Relaxed structures: amorphous As24Se76

A learned potential made each cell by melting and quenching, and set its density. DFT then relaxed only the atoms.

A cell of the glass (As20Se62), relaxed in r2SCAN-D3:
82
Lattice="13.6303 0 0 0 13.6303 0 0 0 13.6303" pbc="T T T"
Se 9.848 1.593 0.246
As 9.157 6.134 0.208
Se 4.453 8.425 0.224
Se 3.496 12.024 0.691
As 5.755 12.782 0.875
Se 7.316 4.946 1.229
Se 12.223 7.361 1.603
As 11.439 0.773 1.848
Se 9.243 10.466 1.917
As 8.14 1.495 1.988
Se 1.833 7.532 2.084
Se 12.392 2.966 2.249
Se 10.209 6.431 2.335
Se 2.403 2.088 2.359
As 0.184 5.876 2.677
Se 0.92 9.635 2.658
Se 4.118 5.048 2.815
Se 8.214 3.697 2.987
Se 11.313 10.691 2.971
Se 3.091 12.479 2.96
As 8.073 8.74 3.27
Se 9.703 0.581 3.561
Se 4.125 2.813 3.713
Se 0.43 2.382 3.796
As 2.956 10.232 3.768
Se 6.369 10.35 4.065
Se 5.487 6.318 4.175
Se 0.069 6.358 5.02
Se 6.617 0.883 5.109
Se 9.431 8.625 5.204
As 10.33 10.869 5.154
Se 0.75 12.79 5.229
As 3.944 7.627 5.501
As 11.647 5.288 5.776
Se 11.926 2.785 5.941
Se 2.393 11.204 5.904
Se 5.689 9.232 6.015
As 4.419 0.519 6.154
Se 12.222 10.161 6.423
As 7.445 12.678 6.398
Se 1.96 3.258 6.798
Se 8.535 4.066 6.85
Se 7.68 6.186 6.989
Se 12.859 12.361 6.959
As 4.243 2.735 7.398
Se 9.134 0.293 7.689
Se 4.336 6.719 7.707
Se 5.475 12.742 7.795
Se 12.31 6.016 7.922
Se 12.262 2.298 8.196
As 7.169 2.562 8.408
Se 2.283 7.299 8.689
As 9.786 11.819 8.704
As 0.979 2.402 8.828
Se 8.866 7.294 8.8
Se 2.131 0.231 8.853
As 10.317 5.429 9.241
Se 3.864 1.731 9.537
As 1.014 10.635 9.625
Se 5.998 4.208 9.723
Se 12.727 9.152 9.896
Se 2.874 9.107 10.078
Se 8.686 2.159 10.222
Se 7.91 11.409 10.155
Se 11.328 12.778 10.307
Se 1.685 4.815 10.753
Se 7.866 4.185 11.225
Se 11.425 6.298 11.229
Se 9.301 9.823 11.179
Se 12.72 1.918 11.568
Se 0.844 11.385 11.907
Se 5.27 9.918 12.141
As 12.734 9.726 12.218
As 10.811 11.41 12.216
Se 0.831 3.102 12.435
Se 1.729 6.385 12.44
Se 5.836 0.541 12.508
Se 10.679 4.595 12.718
Se 2.258 1.151 12.753
Se 4.111 6.366 12.922
Se 4.355 2.121 13.355
Se 6.905 10.896 13.501

A cell of the glass (As20Se63), relaxed in r2SCAN-D3:
83
Lattice="13.6881 0 0 0 13.6881 0 0 0 13.6881" pbc="T T T"
Se 1.176 11.315 0.06
Se 6.94 4.293 0.154
Se 10.247 12.52 0.244
Se 12.11 1.969 0.554
Se 1.744 7.704 0.84
Se 7.475 10.598 0.95
Se 10.488 6.056 0.996
As 12.623 5.002 1.31
As 0.711 2.222 1.355
As 3.263 4.708 1.362
Se 8.874 2.784 2.285
Se 4.683 6.306 2.348
Se 0.178 6.856 2.36
Se 11.003 9.821 2.537
As 8.992 5.17 2.673
Se 3.638 3.148 2.94
Se 0.845 0.478 3.008
Se 6.795 9.608 3.044
As 12.205 13.594 3.208
Se 6.178 0.121 3.292
Se 4.671 10.508 3.308
Se 13.054 10.13 3.599
Se 8.471 13.309 3.603
As 9.699 8.382 3.979
Se 5.208 4.956 4.204
As 9.089 1.778 4.5
Se 10.39 4.913 4.667
Se 11.517 6.967 4.74
Se 5.056 12.363 4.725
Se 11.463 1.528 4.833
Se 6.592 6.958 4.984
Se 12.635 11.996 4.965
Se 2.634 7.671 5.068
Se 0.916 4.224 5.235
Se 9.496 9.607 6.039
Se 4.219 2.335 6.159
Se 2.072 9.566 6.233
Se 0.999 6.286 6.272
Se 0.854 0.91 6.625
Se 7.51 5.898 6.818
Se 9.267 13.105 6.921
As 2.017 2.956 6.995
As 10.181 7.77 7.454
Se 7.223 13.57 7.922
Se 11.776 4.094 7.954
As 4.276 5.253 8.112
Se 5.221 3.057 8.163
Se 3.441 9.371 8.2
Se 10.933 13.681 8.52
Se 12.343 8.283 8.567
As 11.746 11.4 8.614
Se 6.218 6.555 8.692
Se 0.438 11.84 8.801
Se 4.168 11.485 8.912
As 0.328 0.53 8.954
As 9.714 4.848 9.062
Se 6.491 11.701 9.198
Se 9.168 2.531 9.316
Se 13.501 4.692 9.428
Se 8.994 8.604 9.413
Se 2.561 0.884 9.851
Se 3.131 5.484 10.291
Se 7.186 2.729 10.533
As 11.096 8.602 10.616
Se 11.297 11 10.932
Se 1.433 8.756 11.087
Se 5.42 8.954 11.143
Se 10.445 5.375 11.239
As 12.36 3.874 11.423
As 1.804 2.44 11.506
Se 3.826 3.757 11.698
Se 6.765 5.745 11.928
As 3.424 9.207 12.428
Se 8.5 12.927 12.367
Se 3.161 11.564 12.503
As 8.294 2.633 12.673
Se 13.633 5.383 12.837
As 6.142 7.736 13.106
As 0.288 9.134 13.134
Se 12.137 13.574 13.077
Se 7.057 0.716 13.47
Se 2.138 1.071 13.463
Se 8.305 8.726 13.518

A cell of the glass (As18Se59), relaxed in r2SCAN-D3:
77
Lattice="13.3563 0 0 0 13.3563 0 0 0 13.3563" pbc="T T T"
Se 10.934 2.573 0.14
Se 0.944 0.878 0.249
As 11.913 0.33 0.298
As 1.424 3.879 0.403
Se 6.018 11.599 0.547
Se 10.615 10.089 0.745
Se 2.128 6.233 0.804
Se 12.955 10.724 0.957
Se 7.554 9.968 1.178
Se 7.628 1.606 1.404
Se 8.77 4.866 1.468
Se 10.698 6.183 1.589
Se 3.114 3.121 2.006
As 9.442 11.728 2.032
As 9.672 2.702 2.167
As 3.691 5.418 2.464
Se 11.615 13.293 2.589
Se 2.047 12.011 3.342
Se 4.265 11.299 3.379
Se 7.182 7.656 3.757
Se 5.279 0.9 3.931
Se 2.092 6.154 4.127
Se 10.971 9.019 4.055
Se 5.919 3.139 4.305
Se 9.622 10.926 4.348
Se 7.194 13.353 4.971
Se 6.624 9.488 5.149
Se 10.075 5.736 5.204
Se 4.312 9.628 5.154
Se 7.744 6.012 5.336
Se 0.534 8.766 5.305
Se 12.818 12.347 5.623
Se 0.206 2.34 5.696
As 1.865 12.436 5.715
As 2.433 1.525 6.019
As 3.394 6.482 6.102
As 11.747 9.072 6.316
Se 5.691 2.954 6.644
As 0.497 4.566 6.627
Se 9.39 2.271 6.847
Se 11.033 6.807 7.043
As 7.205 1.156 7.1
Se 1.904 8.145 7.135
Se 2.762 4.549 7.416
Se 4.44 12.17 7.84
Se 10.277 12.001 7.879
As 12.574 12.813 7.959
Se 8.951 4.031 8.291
Se 2.068 1.273 8.437
Se 6.591 11.369 8.354
Se 8.239 8.306 8.481
Se 12.762 3.795 8.646
As 5.995 9.069 8.801
Se 0.597 10.993 8.955
As 4.198 0.641 9.402
Se 13.124 5.835 9.785
Se 11.45 8.818 9.804
Se 5.396 4.676 9.883
Se 9.922 12.79 10.128
Se 8.502 2.581 10.18
Se 11.222 1.284 10.351
Se 2.825 7.07 10.48
As 9.194 8.971 10.602
As 12.479 10.773 10.836
Se 5.999 8.849 11.188
Se 1.075 0.113 11.35
Se 7.001 3.863 11.426
Se 3.324 12.782 11.363
Se 3.681 8.991 11.528
Se 2.541 3.531 11.615
Se 9.057 6.773 11.664
As 4.001 5.399 11.794
Se 12.464 5.095 11.907
Se 6.822 12.637 11.982
Se 0.462 9.566 12.46
Se 8.549 0.814 12.711
As 11.172 7.009 12.72

A cell of the glass (As20Se62), relaxed in r2SCAN-D3:
82
Lattice="13.6303 0 0 0 13.6303 0 0 0 13.6303" pbc="T T T"
Se 12.872 3.948 0.019
Se 7.033 7.678 0.348
Se 11.215 7.342 0.615
Se 9.146 1.974 0.887
Se 5.93 5.645 0.899
Se 12.528 12.079 0.856
Se 5.88 9.71 0.971
As 2.908 0.576 1.52
As 9.118 4.29 1.553
Se 1.632 6.424 1.599
Se 7.744 10.924 1.578
As 12.67 8.733 1.947
Se 3.669 12.037 1.994
As 10.615 1.492 2.724
As 2.165 4.278 2.7
Se 6.999 4.559 2.679
As 3.389 7.389 2.941
Se 0.929 0.724 2.976
Se 4.322 1.895 3.02
Se 13.584 12.25 2.98
Se 11.115 10.21 3.11
Se 10.442 3.766 3.492
Se 12.287 7.064 3.647
Se 8.84 7.254 3.553
Se 8.843 0.354 3.911
Se 3.736 5.324 4.177
Se 0.373 3.758 4.261
As 3.381 12.245 4.392
Se 1.97 8.617 4.477
Se 4.989 0.38 4.704
As 10.581 8.472 4.682
Se 6.906 7.77 4.766
Se 5.083 10.659 4.949
Se 8.664 11.133 5.501
As 10.22 13.03 5.616
Se 3.668 9.087 6.018
As 0.709 5.273 6.081
Se 7.708 4.528 6.379
As 1.972 1.789 6.523
Se 11.975 5.155 6.618
Se 0.303 12.11 6.749
Se 7.422 6.807 6.866
Se 13.475 0.809 7.17
Se 5.85 3.35 7.164
Se 9.272 0.83 7.328
Se 11.952 11.107 7.336
As 11.936 7.382 7.543
Se 8.605 10.312 7.711
Se 3.527 0.483 7.808
Se 1.627 3.784 7.815
Se 4.962 10.725 8.494
Se 1.408 8.861 8.63
Se 7.08 11.732 8.771
Se 9.968 7.01 8.9
Se 6.729 2.228 9.026
Se 4.195 6.392 9.128
Se 0.036 7.069 9.222
As 10.562 0.378 9.325
Se 11.925 10.507 9.706
Se 11.237 2.652 9.805
As 0.66 10.793 9.892
Se 2.761 0.253 10.079
As 5.569 7.785 10.588
Se 4.468 9.926 10.63
As 13.26 1.897 10.847
Se 8.68 0.225 10.873
As 6.165 3.626 10.887
As 2.573 6.388 10.902
As 10.86 6.21 10.961
Se 4.78 0.01 11.221
As 0.099 4.281 11.39
Se 2.475 4.09 11.593
Se 8.614 5.966 11.83
Se 8.333 3.632 11.936
Se 11.045 8.345 12.082
Se 1.033 10.063 12.147
Se 5.304 1.928 12.438
Se 4.234 7.157 12.485
Se 9.86 12.896 12.696
Se 0.683 12.26 12.966
Se 12.828 1.599 13.239
Se 9.088 10.751 13.219

A cell of the glass (As20Se63), relaxed in r2SCAN-D3:
83
Lattice="13.6881 0 0 0 13.6881 0 0 0 13.6881" pbc="T T T"
Se 6.332 9.88 0.045
Se 4.316 12.562 0.129
As 11.545 7.852 0.538
Se 2.737 2.228 0.605
Se 2.08 12.562 0.819
Se 10.323 1.058 0.925
As 7.145 3.591 0.999
As 1.243 6.736 1.005
Se 11.751 4.395 1.224
Se 9.916 9.508 1.274
Se 12.548 0.956 1.405
Se 6.32 1.345 1.428
As 11.392 11.369 1.617
Se 13.485 8.59 1.743
Se 9.373 12.698 1.702
Se 6.114 6.801 1.847
Se 10.563 6.297 2.112
Se 2.267 0.667 2.321
Se 5.597 4.616 2.536
Se 4.335 11.076 3.174
Se 2.219 4.9 3.343
Se 7.697 7.52 3.404
Se 12.816 1.899 3.695
Se 10.922 3.139 3.924
Se 2.555 8.304 3.952
Se 0.872 11.805 3.959
As 0.034 5.638 4.159
Se 6.326 10.872 4.408
Se 2.828 3.114 4.772
As 2.709 10.505 4.872
Se 6.416 8.635 5.032
Se 7.608 2.554 5.234
Se 11.443 9.454 5.18
Se 9.692 1.565 5.299
Se 0.742 7.664 5.35
Se 9.706 10.987 5.457
Se 13.435 4.338 6.133
Se 0.033 12.415 6.056
Se 6.21 5.477 6.609
As 9.188 7.116 6.655
Se 1.622 0.231 6.935
As 1.948 3.821 6.878
Se 11.406 7.977 7.019
Se 9.891 4.887 7.126
Se 10.433 12.509 7.099
Se 6.045 13.546 7.155
As 7.758 3.78 7.343
Se 2.81 6.049 7.272
Se 4.71 11.65 7.598
As 4.646 4.989 8.389
As 2.511 12.246 8.405
As 6.119 8.182 8.521
Se 8.442 7.848 8.878
As 8.922 11.97 8.873
Se 7.413 0.191 9.015
Se 3.696 1.857 9.231
Se 11.496 2.335 9.316
Se 13.417 3.666 9.485
Se 2.629 8.733 9.682
Se 0.718 10.073 9.983
Se 5.108 6.658 10.079
Se 6.172 10.004 10.253
As 3.104 13.554 10.421
Se 10.351 12.933 10.516
Se 11.008 9.228 10.584
Se 0.762 0.293 10.834
Se 3 3.304 10.952
Se 10.724 5.41 11.017
As 7.505 4.541 11.141
As 3.817 10.064 11.315
As 0.74 2.595 11.445
Se 13.093 8.57 11.359
As 10.867 3.013 11.559
Se 8.563 2.416 11.692
Se 7.377 8.793 11.983
As 10.196 11.056 12.063
Se 8.981 5.894 12.473
Se 1.993 7.099 12.503
Se 5.789 4.335 12.808
Se 12.226 11.747 13.06
Se 4.146 8.653 13.23
As 4.72 1.258 13.324
Se 13.323 5.41 13.47

A cell of the glass (As20Se63), relaxed in r2SCAN-D3:
83
Lattice="13.6881 0 0 0 13.6881 0 0 0 13.6881" pbc="T T T"
Se 13.121 4.711 0.243
Se 7.164 6.714 0.254
Se 6.582 4.607 0.923
Se 8.204 12.402 0.914
Se 3.491 13.017 0.998
Se 4.011 8.595 1.08
As 2.593 6.685 1.226
Se 11.434 0.031 1.731
As 1.158 12.922 1.658
Se 0.86 10.684 2.107
Se 1.656 3.464 2.305
As 11.066 2.295 2.432
Se 8.22 7.236 2.394
Se 8.439 9.513 2.446
Se 5.044 4.974 2.795
Se 8.688 2.647 2.933
Se 3.881 2.954 2.869
As 6.156 10.508 2.888
Se 13.189 7.29 3.019
Se 6.032 0.537 3.333
Se 4.895 8.531 3.301
Se 11.662 11.126 3.982
Se 1.351 8.008 4.14
Se 1.581 13.442 4.213
Se 10.434 5.147 4.271
Se 3.322 11.834 4.381
Se 12.041 1.704 4.531
Se 0.972 4.255 4.459
As 7.939 1.192 4.672
Se 11.495 7.188 4.706
As 0.157 11.282 4.83
Se 2.377 5.926 5.081
Se 6.702 11.206 5.119
As 5.179 13.073 5.29
As 11.843 3.809 5.754
Se 6.793 2.897 5.964
As 10.753 12.204 5.992
Se 6.281 8.187 6.721
Se 4.167 9.07 6.786
Se 9.671 10.19 6.857
Se 2.78 1.415 7.028
Se 12.917 12.251 6.975
Se 10.364 2.86 7.377
Se 0.915 2.716 7.52
As 6.322 1.546 7.902
As 9.765 6.252 7.944
Se 4.62 11.033 8.149
Se 13.456 6.484 8.194
Se 11.532 7.938 8.197
As 6.207 6.394 8.442
Se 8.275 11.365 8.387
Se 4.269 2.569 8.52
As 1.405 8.219 8.53
Se 2.527 11.739 8.773
Se 9.612 13.197 8.949
Se 10.923 4.429 9.028
Se 13.502 1.574 9.247
Se 7.535 3.155 9.28
Se 2.72 6.485 9.642
Se 8.212 7.029 9.629
Se 4.832 7.387 10.145
Se 11.48 12.378 10.116
Se 0.26 9.352 10.348
As 2.236 10.602 10.921
Se 0.82 2.24 11.25
As 2.495 0.499 11.327
Se 6.828 3.107 11.489
Se 6.235 12.272 11.717
Se 11.323 7.214 11.784
Se 8.668 9.567 11.932
Se 0.968 12.415 11.923
As 0.894 5.782 12.242
As 10.385 12.231 12.274
Se 8.429 1.695 12.527
Se 11.102 5.108 12.753
Se 11.699 0.44 13.103
Se 3.033 5.079 13.07
Se 11.846 10.627 13.327
As 6.72 0.251 13.427
Se 1.153 7.909 13.401
As 10.341 8.722 13.448
As 7.034 10.666 13.371
Se 3.229 1.337 13.513
